Relaxed surfaces of In3Pd3Pt2 (Cmmm)

Miller indices refer to the conventional cell with roughly a = 8.5 Å, b = 7.5 Å, c = 4.2 Å. A slab's termination, or an adsorbate's site, needn't be the most stable one. Unless it was free, the lattice is the bulk crystal's, which may come from another functional.

A (100) slab (18 In, 18 Pd and 12 Pt atoms), relaxed in r2SCAN:
48
Lattice="7.6699 0 0 0 8.381 0 0 0 26.8788" pbc="T T F"
Pd 1.729 0 7.476
In 0 2.095 7.509
Pd 5.941 4.191 7.476
In 0 6.286 7.509
In 4.047 0 8.847
In 3.623 4.191 8.847
Pd 7.469 0 9.308
Pt 2.142 2.022 9.349
Pt 5.528 2.169 9.349
Pd 0.201 4.191 9.308
Pt 5.528 6.212 9.349
Pt 2.142 6.359 9.349
In 0 2.095 11.1
In 0 6.286 11.1
Pd 1.875 0 11.384
Pd 5.693 0 11.382
Pd 1.977 4.191 11.382
Pd 5.795 4.191 11.384
In 3.835 2.095 11.559
In 3.835 6.286 11.559
Pd 3.803 0 13.439
In 7.652 0 13.439
Pt 1.76 2.095 13.439
Pt 5.91 2.095 13.439
In 0.018 4.191 13.439
Pd 3.867 4.191 13.439
Pt 1.76 6.286 13.439
Pt 5.91 6.286 13.439
In 3.835 2.095 15.32
In 3.835 6.286 15.32
Pd 1.875 0 15.495
Pd 5.693 0 15.497
Pd 1.977 4.191 15.497
Pd 5.795 4.191 15.495
In 0 2.095 15.779
In 0 6.286 15.779
Pt 2.142 2.022 17.53
Pt 5.528 2.169 17.53
Pt 5.528 6.212 17.53
Pt 2.142 6.359 17.53
Pd 7.469 0 17.57
Pd 0.201 4.191 17.57
In 4.047 0 18.031
In 3.623 4.191 18.031
Pd 1.729 0 19.402
In 0 2.095 19.37
Pd 5.941 4.191 19.402
In 0 6.286 19.37

A (100) slab (9 In, 9 Pd and 6 Pt atoms), relaxed in r2SCAN with the first 8 atoms held:
24
Lattice="4.1905 0 0 0 7.6699 0 0 0 25.0628" pbc="T T F"
Pd 0 0 11.35
Pt 2.095 2.11 11.35
In 0 3.835 11.35
Pt 2.095 5.56 11.35
In 2.095 0 13.166
Pd 0 1.917 13.439
Pd 0 5.752 13.439
In 2.095 3.835 13.713
In 0 0 6.773
Pd 0 3.835 7.196
Pt 2.095 1.588 7.364
Pt 2.095 6.082 7.364
In 2.095 3.835 8.891
Pd 0 1.951 9.292
Pd 0 5.719 9.292
In 2.095 0 9.539
In 0 0 15.494
Pt 2.095 1.765 15.509
Pt 2.095 5.905 15.509
Pd 0 3.835 15.607
In 2.095 3.835 17.446
Pd 0 1.764 17.533
Pd 0 5.906 17.533
In 2.095 0 17.99

A (221) slab (15 In, 15 Pd and 10 Pt atoms), relaxed in r2SCAN:
40
Lattice="5.6724 0 0 0.4869 10.1084 0 0 0 24.0184" pbc="T T F"
In 5.742 6.886 7.117
In 1.854 9.579 7.092
In 3.996 4.253 7.296
Pd 2.725 1.85 7.413
Pt 1.18 4.422 7.357
Pd 2.899 6.935 7.386
Pd 5.547 1.831 7.476
Pt 4.593 9.328 7.517
Pt 1.187 7.919 9.519
In 1.294 2.9 9.567
Pd 2.414 0.289 9.699
In 5.255 0.286 9.687
Pd 2.623 5.343 9.655
Pd 5.429 5.367 9.677
Pt 4.04 2.771 9.789
In 3.974 7.775 9.784
In 1.239 6.413 11.837
Pt 0.697 1.325 11.916
Pd 2.349 3.789 12.009
In 5.185 3.789 12.009
Pd 2.593 8.843 12.009
Pd 5.429 8.843 12.009
Pt 4.001 6.254 12.103
In 3.46 1.166 12.181
Pt 0.659 4.807 14.229
In 1.211 9.911 14.234
Pd 4.942 2.211 14.342
Pd 2.284 7.289 14.32
In 5.116 7.293 14.332
Pd 2.075 2.235 14.363
In 3.405 4.678 14.452
Pt 3.998 9.768 14.499
Pd 4.824 5.747 16.543
Pt 0.593 8.358 16.501
Pd 1.799 0.643 16.632
Pd 1.974 5.728 16.606
Pt 3.518 3.157 16.661
In 0.702 3.325 16.723
In 4.628 0.692 16.902
In 3.332 8.107 16.926

A (310) slab (24 In, 24 Pd and 16 Pt atoms), relaxed in r2SCAN:
64
Lattice="8.381 0 0 0 12.2406 0 0 0 24.8157" pbc="T T F"
Pd 4.191 1.124 7.377
Pd 0 7.419 7.454
In 2.101 5.834 8.05
In 6.28 5.834 8.05
In 0 10.058 8.034
In 4.191 9.757 8.166
Pt 2.194 11.576 8.194
Pt 6.187 11.576 8.194
Pd 0 3.946 8.631
Pd 4.191 3.924 8.555
In 2.037 2.041 8.676
In 6.344 2.041 8.676
Pt 2.033 8.467 9.114
Pt 6.348 8.467 9.114
Pd 0 0.425 9.687
Pd 4.191 6.497 9.673
Pd 4.191 0.332 9.918
Pd 0 6.426 9.915
Pt 2.101 4.482 10.521
Pt 6.28 4.482 10.521
In 2.085 10.801 10.718
In 6.296 10.801 10.718
In 0 2.821 11.083
In 4.191 2.837 11.059
Pd 4.191 8.947 11.096
Pd 0 8.957 11.168
In 2.115 7.095 11.506
In 6.266 7.095 11.506
Pt 2.09 1.213 11.665
Pt 6.291 1.213 11.665
Pd 4.191 5.41 12.36
Pd 0 11.536 12.354
Pd 0 5.33 12.456
Pd 4.191 11.445 12.462
Pt 2.101 9.527 13.151
Pt 6.28 9.527 13.151
In 2.076 3.645 13.309
In 6.305 3.645 13.309
Pd 4.191 1.783 13.648
Pd 0 1.793 13.72
In 4.191 7.919 13.732
In 0 7.903 13.756
In 2.106 12.179 14.097
In 6.275 12.179 14.097
Pt 2.089 6.258 14.295
Pt 6.292 6.258 14.295
Pd 4.191 4.315 14.901
Pd 0 10.408 14.897
Pd 0 4.244 15.142
Pd 4.191 10.315 15.129
Pt 2.157 2.274 15.702
Pt 6.224 2.274 15.702
In 2.154 8.699 16.14
In 6.227 8.699 16.14
Pd 4.191 6.794 16.185
Pd 0 6.816 16.26
In 0 0.984 16.65
Pt 1.997 11.404 16.622
Pt 6.384 11.404 16.622
In 4.191 0.682 16.781
In 2.089 4.906 16.766
In 6.292 4.906 16.766
Pd 4.191 3.321 17.362
Pd 0 9.617 17.438

A (110) slab (18 In, 18 Pd and 12 Pt atoms), relaxed in r2SCAN:
48
Lattice="5.6724 0 0 0 8.381 0 0 0 31.2944" pbc="T T F"
In 0.25 0 7.166
Pd 3.07 0 7.47
Pt 4.902 2.062 8.619
In 2.064 2.209 8.648
In 2.064 6.172 8.648
Pt 4.902 6.319 8.619
Pd 3.468 4.191 9.892
Pd 0.724 0 10.045
Pd 0.622 4.191 9.961
Pd 3.505 0 10.106
In 4.864 2.09 11.275
In 4.864 6.291 11.275
Pt 2.103 2.094 11.515
Pt 2.103 6.287 11.515
In 0.957 0 12.828
In 0.953 4.191 12.792
Pd 3.78 4.191 12.769
Pd 3.775 0 12.888
Pt 5.469 2.106 14.102
Pt 5.469 6.275 14.102
In 2.699 2.102 14.409
In 2.699 6.279 14.409
Pd 1.217 0 15.645
Pd 1.217 4.191 15.649
Pd 4.057 4.191 15.605
Pd 4.05 0 15.69
In 5.408 2.088 16.885
In 5.408 6.293 16.885
Pt 2.638 2.085 17.192
Pt 2.638 6.296 17.192
Pd 4.332 4.191 18.407
In 1.481 0 18.502
Pd 4.327 0 18.526
In 1.478 4.191 18.466
Pt 0.332 2.097 19.779
Pt 0.332 6.284 19.779
In 3.243 2.1 20.019
In 3.243 6.281 20.019
Pd 1.71 4.191 21.249
Pd 4.602 4.191 21.188
Pd 1.812 0 21.333
Pd 4.639 0 21.402
In 0.37 1.982 22.646
In 0.37 6.399 22.646
Pt 3.205 2.128 22.676
Pt 3.205 6.253 22.676
Pd 5.037 4.191 23.824
In 2.184 4.191 24.129
